Relaxed structures from a DFT study of an NbOI2-type monolayer of NbOI2

They can include metastable forms, forms that only their symmetry keeps from distorting, and reference structures, such as a clean host or a free molecule. Many lattices were held, and may come from another functional.

A free-standing sheet (4 I, 2 Nb and 2 O atoms), relaxed in r2SCAN+rVV10 with the lattice free:
8
Lattice="3.865 0 0 0 7.5165 0 0 0 19" pbc="T T F"
I 0.049 0 7.2
I 0.049 3.758 7.614
Nb 0.049 1.559 9.5
O 1.982 1.594 9.5
O 1.982 5.922 9.5
Nb 0.049 5.957 9.5
I 0.049 3.758 11.386
I 0.049 0 11.8

A free-standing sheet (4 I, 2 Nb and 2 O atoms), relaxed in r2SCAN+rVV10 with the lattice free:
8
Lattice="3.8899 0.0215 0 0.041 7.5105 0 0 0 19" pbc="T T F"
I 0.049 0 7.199
I 0.07 3.756 7.62
O 2 1.595 9.5
Nb 3.846 1.579 9.5
O 2.029 5.938 9.5
Nb 0.184 5.954 9.5
I 0.07 3.756 11.38
I 0.049 0 11.801

A free-standing sheet (8 I, 4 Nb and 4 O atoms), relaxed in r2SCAN+rVV10:
16
Lattice="3.8938 0 0 0 15.0224 0 0 0 19" pbc="T T F"
I 0.032 0 7.202
I 0.067 7.511 7.202
I 0.05 3.756 7.618
I 0.05 11.267 7.618
O 1.971 1.59 9.5
Nb 3.814 1.559 9.5
O 2.022 5.921 9.5
Nb 0.179 5.952 9.5
Nb 0.179 9.07 9.5
O 2.022 9.101 9.5
O 1.971 13.432 9.5
Nb 3.814 13.463 9.5
I 0.05 3.756 11.382
I 0.05 11.267 11.382
I 0.032 0 11.798
I 0.067 7.511 11.798

A free-standing sheet (8 I, 4 Nb and 4 O atoms), relaxed in r2SCAN+rVV10:
16
Lattice="3.8938 0 0 0 15.0224 0 0 0 19" pbc="T T F"
I 0.022 0 7.202
I 0.022 7.511 7.202
I 0.003 3.756 7.618
I 0.003 11.267 7.618
Nb 0.14 1.559 9.5
O 1.981 1.59 9.5
O 1.981 5.921 9.5
Nb 0.14 5.952 9.5
Nb 0.14 9.07 9.5
O 1.981 9.102 9.5
O 1.981 13.432 9.5
Nb 0.14 13.463 9.5
I 0.003 3.756 11.382
I 0.003 11.267 11.382
I 0.022 0 11.798
I 0.022 7.511 11.798

A free-standing sheet (4 I, 2 Nb and 2 O atoms), relaxed in r2SCAN:
8
Lattice="3.9155 0 0 0 7.55 0 0 0 19" pbc="T T F"
I 0.05 0 7.204
I 0.05 3.775 7.618
Nb 0.05 1.567 9.5
O 2.008 1.596 9.5
Nb 0.05 5.983 9.5
O 2.008 5.954 9.5
I 0.05 3.775 11.382
I 0.05 0 11.796

A free-standing sheet (4 I, 2 Nb and 2 O atoms), relaxed in r2SCAN:
8
Lattice="3.9155 0 0 0 7.55 0 0 0 19" pbc="T T F"
I 0.017 0 7.239
I 3.911 3.775 7.655
Nb 0.16 1.568 9.533
O 1.984 1.597 9.533
Nb 0.16 5.982 9.533
O 1.984 5.953 9.533
I 3.911 3.775 11.411
I 0.018 0 11.827

A free-standing sheet (4 I, 2 Nb and 2 O atoms), relaxed in r2SCAN:
8
Lattice="3.9155 0 0 0 7.55 0 0 0 19" pbc="T T F"
I 0.05 0 7.202
I 0.05 3.775 7.624
O 2.012 1.584 9.5
Nb 3.841 1.565 9.5
Nb 0.174 5.985 9.5
O 2.003 5.966 9.5
I 0.05 3.775 11.376
I 0.05 0 11.798

A free-standing sheet (4 I, 2 Nb and 2 O atoms), relaxed in r2SCAN with the lattice free:
8
Lattice="3.872 0 0 0 7.5584 0 0 0 19" pbc="T T F"
I 0.049 0 7.202
I 0.049 3.779 7.617
Nb 0.049 1.568 9.5
O 1.985 1.602 9.5
Nb 0.049 5.99 9.5
O 1.985 5.956 9.5
I 0.049 3.779 11.383
I 0.049 0 11.798

A free-standing sheet (4 I, 2 Nb and 2 O atoms), relaxed in r2SCAN with the lattice free:
8
Lattice="3.9109 0.0249 0 0.0478 7.5493 0 0 0 19" pbc="T T F"
I 0.05 0 7.202
I 0.074 3.775 7.624
O 2.017 1.601 9.5
Nb 3.847 1.59 9.5
Nb 0.212 5.985 9.5
O 2.042 5.974 9.5
I 0.074 3.775 11.376
I 0.05 0 11.798

A free-standing sheet (4 I, 2 Nb and 2 O atoms), relaxed in r2SCAN while held at one point of the path of reversal:
8
Lattice="3.9155 0 0 0 7.55 0 0 0 19" pbc="T T F"
I 0.05 0 7.235
I 0.05 3.775 7.657
O 2.012 1.584 9.533
Nb 3.841 1.565 9.533
Nb 0.174 5.985 9.533
O 2.003 5.966 9.533
I 0.05 3.775 11.409
I 0.05 0 11.83

A free-standing sheet (8 I, 4 Nb and 4 O atoms), relaxed in r2SCAN:
16
Lattice="3.9155 0 0 0 15.0999 0 0 0 19" pbc="T T F"
I 0.033 0 7.205
I 0.067 7.55 7.205
I 0.05 3.775 7.622
I 0.05 11.325 7.622
O 1.983 1.597 9.5
Nb 3.81 1.567 9.5
Nb 0.205 5.983 9.5
O 2.032 5.953 9.5
Nb 0.205 9.117 9.5
O 2.032 9.147 9.5
O 1.983 13.503 9.5
Nb 3.81 13.533 9.5
I 0.05 3.775 11.378
I 0.05 11.325 11.378
I 0.033 0 11.795
I 0.067 7.55 11.795

A free-standing sheet (8 I, 4 Nb and 4 O atoms), relaxed in r2SCAN:
16
Lattice="3.9155 0 0 0 15.0999 0 0 0 19" pbc="T T F"
I 0.017 0 7.205
I 0.017 7.55 7.205
I 3.911 3.775 7.622
I 3.911 11.325 7.622
Nb 0.159 1.567 9.5
O 1.985 1.597 9.5
Nb 0.159 5.983 9.5
O 1.985 5.953 9.5
Nb 0.159 9.117 9.5
O 1.985 9.147 9.5
Nb 0.159 13.533 9.5
O 1.985 13.503 9.5
I 3.911 3.775 11.378
I 3.911 11.325 11.378
I 0.017 0 11.795
I 0.017 7.55 11.795

A free-standing sheet (4 I, 2 Nb and 2 O atoms), relaxed in PBEsol with the lattice free:
8
Lattice="3.8587 0.007 0 0.013 7.4668 0 0 0 19" pbc="T T F"
I 0.049 0 7.223
I 0.056 3.734 7.636
Nb 0.016 1.555 9.5
O 1.978 1.596 9.5
Nb 0.095 5.912 9.5
O 1.992 5.878 9.5
I 0.056 3.734 11.364
I 0.049 0 11.777

A free-standing sheet (8 I, 4 Nb and 4 O atoms), relaxed in PBEsol:
16
Lattice="3.8598 0 0 0 14.9329 0 0 0 19" pbc="T T F"
I 0.044 0 7.223
I 0.054 7.466 7.223
I 0.049 3.733 7.636
I 0.049 11.2 7.636
Nb 0.001 1.555 9.5
O 1.968 1.593 9.5
Nb 0.097 5.911 9.5
O 1.99 5.874 9.5
Nb 0.097 9.022 9.5
O 1.99 9.059 9.5
O 1.968 13.34 9.5
Nb 0.001 13.378 9.5
I 0.049 3.733 11.364
I 0.049 11.2 11.364
I 0.044 0 11.777
I 0.054 7.466 11.777

A free-standing sheet (8 I, 4 Nb and 4 O atoms), relaxed in PBEsol:
16
Lattice="3.8598 0 0 0 14.9329 0 0 0 19" pbc="T T F"
I 0.038 0 7.223
I 0.038 7.466 7.223
I 0.03 3.733 7.636
I 0.03 11.2 7.636
Nb 0.083 1.555 9.5
O 1.974 1.593 9.5
Nb 0.083 5.911 9.5
O 1.974 5.873 9.5
Nb 0.083 9.022 9.5
O 1.974 9.059 9.5
O 1.974 13.34 9.5
Nb 0.083 13.378 9.5
I 0.03 3.733 11.364
I 0.03 11.2 11.364
I 0.038 0 11.777
I 0.038 7.466 11.777

A free-standing sheet (8 I, 4 Nb and 4 O atoms), loosely relaxed in r2SCAN+rVV10:
16
Lattice="3.8938 0 0 0 15.0224 0 0 0 19" pbc="T T F"
I 0.038 0.03 7.201
I 0.047 7.54 7.203
I 0.013 3.785 7.621
I 0.055 11.297 7.621
Nb 0.136 1.586 9.501
O 1.98 1.61 9.501
Nb 0.158 5.982 9.501
O 1.998 5.951 9.501
Nb 0.17 9.098 9.501
O 2.012 9.125 9.501
O 1.991 13.472 9.501
Nb 3.835 13.495 9.501
I 0.013 3.784 11.381
I 0.055 11.296 11.381
I 0.038 0.029 11.802
I 0.047 7.54 11.8

A free-standing sheet (4 I, 2 Nb and 2 O atoms), loosely relaxed in r2SCAN+rVV10:
8
Lattice="3.8938 0 0 0 7.5112 0 0 0 19" pbc="T T F"
I 3.856 7.369 7.201
I 3.856 3.614 7.622
Nb 0.065 1.414 9.502
O 1.91 1.437 9.501
O 1.907 5.791 9.502
Nb 3.753 5.812 9.501
I 3.855 3.613 11.38
I 3.856 7.369 11.803
